Relaxed point defects in KPt2In3 (C2/m)

Each is one defect in a periodic cell, named by the atoms that it adds and removes. Nearby atoms may have rearranged, and its site needn't be the most stable one. Unless it was free, the lattice is the bulk crystal's, which may come from another functional.

One In vacancy (In26K9Pt18), relaxed in r2SCAN:
53
Lattice="-3.4746 0 10.538 5.3787 -6.7873 10.6372 5.3787 6.7873 10.6372" pbc="T T T"
In -0.548 0.135 3.768
In 2.814 2.262 6.44
In 2.799 -2.234 6.492
K 0.358 0.068 7.431
In 3.774 -0.023 8.604
In 3.774 4.547 8.604
In 3.756 -4.525 8.665
Pt 2.379 2.262 9.244
Pt 2.312 -2.262 9.273
In -0.337 -2.238 10.018
In -0.23 2.262 10.071
K 5.379 -2.245 10.637
K 5.379 2.262 10.637
K 5.379 6.77 10.637
In 2.241 -0.025 11.157
Pt -0.408 -0.001 11.902
Pt 4.23 -4.525 12.892
Pt 4.17 -0.076 13.103
Pt 4.17 4.601 13.103
K 1.547 -2.33 13.744
K 1.553 2.262 13.731
In 4.956 2.262 14.161
In 4.831 -2.397 14.405
In -0.895 -0.029 14.683
Pt 6.327 -4.525 15.17
Pt 6.268 -0.002 15.258
Pt 6.268 4.527 15.258
In 3.641 0.015 15.906
In 3.641 4.51 15.906
Pt 0.956 -4.525 16.643
Pt 1.015 -0.002 16.555
Pt 1.015 4.527 16.555
In 8.178 -0.029 17.13
In 2.452 -2.397 17.407
In 2.327 2.262 17.651
K 5.736 -2.33 18.069
K 5.73 2.262 18.082
Pt 3.113 -0.076 18.709
Pt 3.113 4.601 18.709
Pt 3.053 -4.525 18.92
Pt 7.691 -0.001 19.91
In 5.042 -0.025 20.655
In 7.512 2.262 21.741
In 7.62 -2.238 21.794
Pt 4.971 -2.262 22.54
Pt 4.904 2.262 22.569
In 3.527 -4.525 23.148
In 3.509 -0.023 23.208
In 3.509 4.547 23.208
K 6.925 0.068 24.381
In 4.484 -2.234 25.32
In 4.469 2.262 25.373
In 7.831 0.135 28.044
